Relaxed surfaces of SrNi2As2 (I4/mmm)

Miller indices refer to the conventional cell with roughly a = 4.2 Å, c = 10.3 Å. A slab's termination, or an adsorbate's site, needn't be the most stable one. Unless it was free, the lattice is the bulk crystal's, which may come from another functional.

A (103) slab (10 As, 10 Ni and 5 Sr atoms), relaxed in r2SCAN:
25
Lattice="4.0816 0 0 -2.0408 8.216 0 0 0 27.6485" pbc="T T F"
Ni 2.041 1.86 8.261
As 0 7.768 8.312
As 0 2.806 8.379
Sr 2.041 5.341 8.442
Ni 0 0.495 8.955
Ni 0 6.896 10.539
As 0 4.629 10.857
Sr 2.041 2.112 11.169
As 2.041 7.771 11.173
Ni 2.041 5.456 11.733
Ni 0 3.979 13.091
As 0 1.693 13.67
Sr 0 7.308 13.824
As 2.041 4.706 13.979
Ni 2.041 2.42 14.557
Ni 0 0.943 15.916
Sr 0 4.287 16.479
As 2.041 6.845 16.476
As 2.041 1.77 16.792
Ni 0 7.719 17.109
Ni 2.041 5.904 18.694
Sr 0 1.058 19.206
As 2.041 3.593 19.269
As 0 6.847 19.337
Ni 0 4.539 19.387

A (103) slab with As2Sr beyond the crystal's formula (20 As, 18 Ni and 10 Sr atoms), relaxed in r2SCAN:
48
Lattice="8.1632 0 0 -2.0408 8.216 0 0 0 27.6485" pbc="T T F"
As 4.08 7.902 8.27
Ni 6.122 1.997 8.4
Sr 2.018 5.47 8.438
Sr 6.147 5.47 8.421
As 0 7.907 8.512
As 0.005 2.919 8.647
As 4.08 2.922 8.639
Ni -0.033 0.607 9.025
Ni 4.109 0.609 9.017
Ni 4.105 6.957 10.458
Ni -0.002 6.833 10.67
As -0.014 4.567 10.831
As 4.091 4.672 10.791
Sr 2.059 2.08 11.065
Sr 6.104 2.112 11.246
As 2.042 7.756 11.186
As 6.14 7.794 11.2
Ni 2.037 5.417 11.721
Ni 6.116 5.464 11.725
Ni 4.112 4.039 13.022
Ni 0.027 3.947 13.06
As -0.016 1.691 13.686
As 4.052 1.751 13.676
Sr 0.015 7.314 13.847
Sr 4.066 7.301 13.801
As 2.071 4.648 13.973
As 6.139 4.708 13.962
Ni 2.011 2.36 14.626
Ni 6.096 2.452 14.588
Ni 0.007 0.936 15.924
Ni 4.085 0.982 15.927
Sr 0.019 4.287 16.402
As 6.105 6.821 16.449
As 2.04 6.859 16.462
Sr 4.063 4.319 16.584
As 6.136 1.832 16.818
As 2.031 1.727 16.858
Ni 4.083 7.782 16.978
Ni -0.023 7.659 17.191
Ni 2.014 5.79 18.631
Ni 6.155 5.792 18.623
As 2.042 3.477 19.009
As 6.118 3.48 19.002
As 4.082 6.708 19.136
Sr -0.025 0.929 19.227
Sr 4.104 0.929 19.21
Ni 0 4.402 19.249
As 0.002 6.713 19.378

A (103) slab with As2Sr beyond the crystal's formula (12 As, 10 Ni and 6 Sr atoms), relaxed in r2SCAN:
28
Lattice="4.0816 0 0 -2.0408 8.216 0 0 0 29.3521" pbc="T T F"
Sr 2.041 2.464 7.935
As 0 4.934 7.958
As 2.041 8.192 8.322
Ni 2.041 5.834 8.589
Ni 0 3.847 10.081
As 0 1.562 10.306
Sr 0 7.272 10.576
As 2.041 4.74 10.727
Ni 2.041 2.419 11.252
Ni 0 0.944 12.54
As 2.041 6.887 13.116
Sr 0 4.271 13.375
As 2.041 1.644 13.489
Ni 0 7.555 14.031
Ni 2.041 6.152 15.321
As 2.041 3.847 15.863
Sr 0 1.22 15.977
As 0 6.82 16.236
Ni 0 4.546 16.812
Ni 2.041 3.072 18.1
As 2.041 0.751 18.625
Sr 2.041 6.435 18.776
As 0 3.929 19.046
Ni 0 1.643 19.271
Ni 0 7.873 20.763
As 0 5.514 21.03
As 0 0.557 21.394
Sr 2.041 3.027 21.417

A (103) slab with As4Ni2 beyond the crystal's formula (20 As, 18 Ni and 8 Sr atoms), relaxed in r2SCAN:
46
Lattice="8.1632 0 0 -2.0408 8.216 0 0 0 27.6485" pbc="T T F"
Sr 6.083 5.395 8.375
As -0.248 8.035 8.432
Ni 5.915 1.893 8.458
As -0.181 2.762 8.629
As 3.802 7.842 8.564
As 3.932 2.915 8.67
Ni 7.895 0.529 9.149
Ni 3.816 0.621 9.106
Ni 0.333 6.879 10.318
Ni 4.268 6.829 10.619
As -0.017 4.658 10.726
As 4.074 4.537 10.795
Sr 1.963 2.111 11.074
As -1.799 7.642 11.178
As 2.221 7.775 11.218
Sr 6.121 2.113 11.307
Ni 6.072 5.348 11.746
Ni 2.062 5.445 11.67
Ni 4.078 3.943 13.048
Ni 0.075 4.094 12.965
As 4.036 1.672 13.702
As -0.033 1.815 13.707
Sr -0.022 7.315 13.77
As 6.156 4.584 13.942
As 2.086 4.727 13.947
Sr 4.103 7.3 13.878
Ni 2.044 2.457 14.601
Ni 6.047 2.305 14.684
Ni 0.05 1.051 15.902
Ni 4.06 0.954 15.978
Sr 0.001 4.286 16.342
As 1.86 6.84 16.43
As 5.881 6.974 16.47
Sr 4.16 4.288 16.575
As 6.139 1.741 16.923
As 2.049 1.862 16.854
Ni -0.187 7.786 17.029
Ni 3.749 7.736 17.331
Ni 2.307 5.778 18.543
Ni 6.39 5.871 18.5
As 2.191 3.484 18.979
As 6.303 3.637 19.02
As 0.28 6.773 19.084
Ni 0.208 4.506 19.19
As 4.33 6.58 19.217
Sr 0.04 1.004 19.273

A (103) slab with As4Sr beyond the crystal's formula (18 As, 14 Ni and 8 Sr atoms), relaxed in r2SCAN:
40
Lattice="8.1632 0 0 -2.0408 8.216 0 0 0 29.3521" pbc="T T F"
As 6.695 5.503 8.926
As -0.056 1.868 10.298
Ni -0.038 4.193 10.277
Sr 4.214 7.385 10.533
Sr 0.046 7.594 10.645
As 3.992 1.796 10.699
As 2.037 5.034 10.805
As 5.848 4.555 10.88
Ni 1.89 2.765 11.199
Ni 6.092 2.327 11.412
Ni 0.185 1.114 12.482
Ni 4.337 0.727 12.759
As 6.083 7.034 13.048
As 1.982 6.688 13.122
As 2.245 1.711 13.312
Sr 4.037 4.249 13.317
Sr -0.047 4.293 13.344
As 6.331 1.536 13.589
Ni -0.047 7.689 13.953
Ni 3.987 7.434 14.107
Ni 6.217 6.273 15.245
Ni 2.087 6.017 15.4
As 5.914 3.955 15.763
Sr 0.045 1.242 16.035
Sr 4.129 1.198 16.008
As 1.837 3.779 16.04
As 0.059 7.018 16.23
As 4.121 6.673 16.304
Ni -0.256 4.764 16.594
Ni 3.897 4.377 16.87
Ni 6.152 3.164 17.94
Ni 2.192 2.726 18.153
As 2.044 0.456 18.547
As 6.397 0.936 18.472
As 0.09 3.695 18.653
Sr 1.995 6.113 18.707
Sr 5.99 6.322 18.82
Ni 4.12 1.298 19.075
As 4.137 3.623 19.054
As 3.509 8.204 20.426

A (103) slab with As4Ni4 beyond the crystal's formula (20 As, 20 Ni and 8 Sr atoms), relaxed in r2SCAN:
48
Lattice="8.1632 0 0 -2.0408 8.216 0 0 0 27.6485" pbc="T T F"
Ni 1.863 1.903 8.298
As -0.202 7.85 8.325
Ni 5.92 1.862 8.358
Sr 6.033 5.364 8.366
As -0.189 2.785 8.492
As 3.903 2.844 8.527
As 3.853 7.804 8.529
Ni 7.954 0.508 9.045
Ni 3.847 0.541 9.054
Ni 0.251 6.875 10.37
Ni 4.241 6.812 10.638
As 0.007 4.635 10.715
As 4.071 4.537 10.799
Sr 2.001 2.098 11.201
As -1.856 7.67 11.153
As 2.191 7.755 11.184
Sr 6.134 2.088 11.253
Ni 2.052 5.43 11.669
Ni 6.107 5.353 11.704
Ni 4.103 3.946 13.049
Ni 0.081 4.086 12.963
As 4.033 1.677 13.709
As -0.051 1.805 13.721
Sr -0.021 7.311 13.782
As 6.173 4.594 13.927
As 2.09 4.722 13.939
Sr 4.103 7.304 13.866
Ni 2.019 2.453 14.6
Ni 6.041 2.313 14.686
Ni 0.016 1.046 15.945
Ni 4.07 0.969 15.979
Sr -0.012 4.311 16.396
Sr 4.121 4.301 16.447
As 1.89 6.86 16.465
As 5.938 6.945 16.496
As 2.051 1.862 16.849
As 6.115 1.764 16.934
Ni -0.159 7.803 17.01
Ni 3.83 7.74 17.279
Ni 2.275 5.858 18.594
Ni 6.331 5.891 18.604
As 2.219 3.556 19.122
As 0.229 6.811 19.119
As 6.312 3.614 19.156
Sr 0.089 1.036 19.283
Ni 0.202 4.537 19.291
As 4.283 6.765 19.323
Ni 4.259 4.496 19.35
